Relaxed structures from a DFT study of MoO2(NH2)Br adsorbed on Mo/N-terminated β-Mo2N(001)

They can include metastable forms and reference structures, such as a clean host or a free molecule. Learned potentials proposed many of the starting structures, and made any amorphous part.

A slab (BrH2Mo73N37O2), relaxed in rev-vdW-DF2 with the first 72 atoms held:
115
Lattice="12.0037 0 0 -3.0009 9.0027 0 0 0 25" pbc="T T F"
Mo 1.511 1.5 6
Mo 7.512 1.5 6
Mo -1.49 4.501 6
Mo 4.511 4.501 6
Mo 1.51 7.502 6
Mo 7.512 7.502 6
N 0.01 0 6.094
N 6.012 0 6.094
N 3.011 3.001 6.094
N 9.013 3.001 6.094
N 0.01 6.002 6.094
N 6.012 6.002 6.094
Mo 4.511 1.5 6.188
Mo 10.513 1.5 6.188
Mo 1.511 4.501 6.188
Mo 7.512 4.501 6.188
Mo -1.49 7.502 6.188
Mo 4.511 7.502 6.188
Mo 3.011 0 7.997
Mo 9.013 0 7.997
Mo 0.01 3.001 7.997
Mo 6.012 3.001 7.997
Mo 3.011 6.002 7.997
Mo 9.013 6.002 7.997
N 1.511 1.5 8.091
N 7.512 1.5 8.091
N -1.49 4.501 8.091
N 4.511 4.501 8.091
N 1.51 7.502 8.091
N 7.512 7.502 8.091
Mo 0.01 0 8.185
Mo 6.012 0 8.185
Mo 3.011 3.001 8.185
Mo 9.013 3.001 8.185
Mo 0.01 6.002 8.185
Mo 6.012 6.002 8.185
Mo 4.511 1.5 9.993
Mo 10.513 1.5 9.993
Mo 1.511 4.501 9.993
Mo 7.512 4.501 9.993
Mo -1.49 7.502 9.993
Mo 4.511 7.502 9.993
N 3.011 0 10.088
N 9.013 0 10.088
N 0.01 3.001 10.088
N 6.012 3.001 10.088
N 3.011 6.002 10.088
N 9.013 6.002 10.088
Mo 1.511 1.5 10.182
Mo 7.512 1.5 10.182
Mo -1.49 4.501 10.182
Mo 4.511 4.501 10.182
Mo 1.51 7.502 10.182
Mo 7.512 7.502 10.182
Mo 0.01 0 11.99
Mo 6.012 0 11.99
Mo 3.011 3.001 11.99
Mo 9.013 3.001 11.99
Mo 0.01 6.002 11.99
Mo 6.012 6.002 11.99
N 4.511 1.5 12.084
N 10.513 1.5 12.084
N 1.511 4.501 12.084
N 7.512 4.501 12.084
N -1.49 7.502 12.084
N 4.511 7.502 12.084
Mo 3.011 0 12.178
Mo 9.013 0 12.178
Mo 0.01 3.001 12.178
Mo 6.012 3.001 12.178
Mo 3.011 6.002 12.178
Mo 9.013 6.002 12.178
N -0.003 0.01 14.044
N 3.016 2.994 14.033
N 0.005 6.004 14.03
N 6.014 6 14.049
Mo 1.525 1.514 14.12
N 9.011 3.003 14.054
Mo -1.476 4.531 14.146
Mo 4.495 4.487 14.124
N 3.022 8.984 14.052
Mo 7.515 1.498 14.159
Mo 10.474 1.474 14.248
Mo 1.495 7.468 14.162
Mo 7.5 7.51 14.154
Mo 4.514 1.482 14.255
Mo 1.518 4.494 14.263
Mo 7.515 4.505 14.258
Mo -1.488 7.52 14.255
Mo 4.541 7.526 14.254
Mo 3.006 0.003 15.963
Mo 6.015 0.039 16.041
Mo 9.016 0.011 15.968
Mo 6.025 3.01 15.968
Mo 8.973 2.992 16.046
Mo 6.054 6.019 16.043
Mo 8.994 6.005 15.971
Mo 9.012 8.961 16.034
Mo 0.02 3.037 16.078
Mo 3.004 5.984 16.073
N 1.51 1.44 16.237
Mo 2.969 3.057 16.178
N 4.579 4.496 16.221
Mo 0.081 5.957 16.157
N 10.438 4.534 16.259
N 1.511 7.558 16.267
N 7.517 1.493 16.358
N 7.501 7.523 16.355
Mo 1.48 4.321 18.024
O 0.095 3.135 18.085
O 2.927 3.135 18.152
N 0.087 5.963 18.303
Br 3.261 6.236 18.682
H 0.423 6.824 18.744
H -0.792 5.69 18.752

A slab (BrH2Mo73N37O2), relaxed in rev-vdW-DF2 with the first 72 atoms held:
115
Lattice="12.0037 0 0 -3.0009 9.0027 0 0 0 25" pbc="T T F"
Mo 1.511 1.5 6
Mo 7.512 1.5 6
Mo -1.49 4.501 6
Mo 4.511 4.501 6
Mo 1.51 7.502 6
Mo 7.512 7.502 6
N 0.01 0 6.094
N 6.012 0 6.094
N 3.011 3.001 6.094
N 9.013 3.001 6.094
N 0.01 6.002 6.094
N 6.012 6.002 6.094
Mo 4.511 1.5 6.188
Mo 10.513 1.5 6.188
Mo 1.511 4.501 6.188
Mo 7.512 4.501 6.188
Mo -1.49 7.502 6.188
Mo 4.511 7.502 6.188
Mo 3.011 0 7.997
Mo 9.013 0 7.997
Mo 0.01 3.001 7.997
Mo 6.012 3.001 7.997
Mo 3.011 6.002 7.997
Mo 9.013 6.002 7.997
N 1.511 1.5 8.091
N 7.512 1.5 8.091
N -1.49 4.501 8.091
N 4.511 4.501 8.091
N 1.51 7.502 8.091
N 7.512 7.502 8.091
Mo 0.01 0 8.185
Mo 6.012 0 8.185
Mo 3.011 3.001 8.185
Mo 9.013 3.001 8.185
Mo 0.01 6.002 8.185
Mo 6.012 6.002 8.185
Mo 4.511 1.5 9.993
Mo 10.513 1.5 9.993
Mo 1.511 4.501 9.993
Mo 7.512 4.501 9.993
Mo -1.49 7.502 9.993
Mo 4.511 7.502 9.993
N 3.011 0 10.088
N 9.013 0 10.088
N 0.01 3.001 10.088
N 6.012 3.001 10.088
N 3.011 6.002 10.088
N 9.013 6.002 10.088
Mo 1.511 1.5 10.182
Mo 7.512 1.5 10.182
Mo -1.49 4.501 10.182
Mo 4.511 4.501 10.182
Mo 1.51 7.502 10.182
Mo 7.512 7.502 10.182
Mo 0.01 0 11.99
Mo 6.012 0 11.99
Mo 3.011 3.001 11.99
Mo 9.013 3.001 11.99
Mo 0.01 6.002 11.99
Mo 6.012 6.002 11.99
N 4.511 1.5 12.084
N 10.513 1.5 12.084
N 1.511 4.501 12.084
N 7.512 4.501 12.084
N -1.49 7.502 12.084
N 4.511 7.502 12.084
Mo 3.011 0 12.178
Mo 9.013 0 12.178
Mo 0.01 3.001 12.178
Mo 6.012 3.001 12.178
Mo 3.011 6.002 12.178
Mo 9.013 6.002 12.178
N 0.002 0.005 14.039
N 8.998 3.012 14.046
N 0.012 5.998 14.029
N 3.02 2.983 14.053
Mo -1.47 4.512 14.124
N 6.008 6.001 14.05
Mo 1.496 7.485 14.147
Mo 7.517 7.522 14.11
N 3.011 8.999 14.055
Mo 1.497 1.479 14.156
Mo 7.505 1.504 14.158
Mo 4.521 4.497 14.156
Mo 4.543 1.524 14.256
Mo 10.514 1.527 14.253
Mo 1.503 4.475 14.255
Mo 7.478 4.479 14.251
Mo -1.492 7.485 14.255
Mo 4.513 7.507 14.261
Mo 6.062 0.025 16.047
Mo 0.01 2.995 15.974
Mo 6.006 3.001 15.971
Mo 9.003 2.973 16.035
Mo 3.023 3.055 16.04
Mo 3.021 6.009 15.972
Mo 5.966 5.992 16.044
Mo 5.999 9 15.97
Mo 9.023 6.046 16.108
Mo -2.925 8.982 16.109
Mo -0.017 8.967 16.107
N -1.48 4.439 16.242
Mo -0.029 6.059 16.153
N 7.445 7.527 16.208
N 1.536 1.56 16.268
N 1.587 7.503 16.26
N 7.508 1.524 16.359
N 4.521 4.498 16.361
Mo -1.502 7.339 18.017
O 9.074 6.149 18.094
O -0.099 6.155 18.147
N -0.068 8.944 18.263
Br 11.767 0.277 18.707
H 2.635 0.829 18.677
H 0.815 8.66 18.698

A slab (BrH2Mo73N37O2), relaxed in rev-vdW-DF2 with the first 72 atoms held:
115
Lattice="12.0037 0 0 -3.0009 9.0027 0 0 0 25" pbc="T T F"
Mo 1.511 1.5 6
Mo 7.512 1.5 6
Mo -1.49 4.501 6
Mo 4.511 4.501 6
Mo 1.51 7.502 6
Mo 7.512 7.502 6
N 0.01 0 6.094
N 6.012 0 6.094
N 3.011 3.001 6.094
N 9.013 3.001 6.094
N 0.01 6.002 6.094
N 6.012 6.002 6.094
Mo 4.511 1.5 6.188
Mo 10.513 1.5 6.188
Mo 1.511 4.501 6.188
Mo 7.512 4.501 6.188
Mo -1.49 7.502 6.188
Mo 4.511 7.502 6.188
Mo 3.011 0 7.997
Mo 9.013 0 7.997
Mo 0.01 3.001 7.997
Mo 6.012 3.001 7.997
Mo 3.011 6.002 7.997
Mo 9.013 6.002 7.997
N 1.511 1.5 8.091
N 7.512 1.5 8.091
N -1.49 4.501 8.091
N 4.511 4.501 8.091
N 1.51 7.502 8.091
N 7.512 7.502 8.091
Mo 0.01 0 8.185
Mo 6.012 0 8.185
Mo 3.011 3.001 8.185
Mo 9.013 3.001 8.185
Mo 0.01 6.002 8.185
Mo 6.012 6.002 8.185
Mo 4.511 1.5 9.993
Mo 10.513 1.5 9.993
Mo 1.511 4.501 9.993
Mo 7.512 4.501 9.993
Mo -1.49 7.502 9.993
Mo 4.511 7.502 9.993
N 3.011 0 10.088
N 9.013 0 10.088
N 0.01 3.001 10.088
N 6.012 3.001 10.088
N 3.011 6.002 10.088
N 9.013 6.002 10.088
Mo 1.511 1.5 10.182
Mo 7.512 1.5 10.182
Mo -1.49 4.501 10.182
Mo 4.511 4.501 10.182
Mo 1.51 7.502 10.182
Mo 7.512 7.502 10.182
Mo 0.01 0 11.99
Mo 6.012 0 11.99
Mo 3.011 3.001 11.99
Mo 9.013 3.001 11.99
Mo 0.01 6.002 11.99
Mo 6.012 6.002 11.99
N 4.511 1.5 12.084
N 10.513 1.5 12.084
N 1.511 4.501 12.084
N 7.512 4.501 12.084
N -1.49 7.502 12.084
N 4.511 7.502 12.084
Mo 3.011 0 12.178
Mo 9.013 0 12.178
Mo 0.01 3.001 12.178
Mo 6.012 3.001 12.178
Mo 3.011 6.002 12.178
Mo 9.013 6.002 12.178
N 6.011 0 14.047
N 9.008 3.008 14.037
N 0.02 5.99 14.047
N 5.999 6.012 14.042
N -2.985 8.998 14.037
Mo 1.498 1.473 14.146
Mo 7.526 1.52 14.106
N 3.012 2.998 14.051
Mo 7.535 7.516 14.117
Mo 1.551 4.534 14.248
Mo 4.506 4.51 14.156
Mo 10.491 4.481 14.153
Mo 1.521 7.5 14.157
Mo 4.469 7.469 14.243
Mo 4.507 1.494 14.255
Mo 10.505 1.494 14.273
Mo 7.514 4.514 14.261
Mo -1.497 7.49 14.258
Mo 3.019 0.008 15.977
Mo 9.01 0.008 16.028
Mo 3.066 3.014 16.041
Mo 5.994 2.989 15.964
Mo 2.997 5.991 15.968
Mo 6.009 5.966 16.032
Mo 9.011 5.998 15.97
Mo 0.007 6.053 16.032
Mo 2.968 8.992 16.042
Mo 0.003 2.98 16.06
Mo 11.949 0.061 16.199
N 7.452 1.52 16.198
Mo 9.091 2.956 16.199
N 7.515 7.45 16.218
N 1.579 1.501 16.26
N -1.472 4.562 16.275
N 4.509 4.519 16.353
N 1.514 7.495 16.354
Mo 10.458 1.449 18.004
O 11.851 0.175 18.188
N -0.053 2.923 18.174
O 9.201 2.855 18.189
H 0.789 2.575 18.64
H -0.393 3.77 18.638
Br 5.639 8.666 18.612
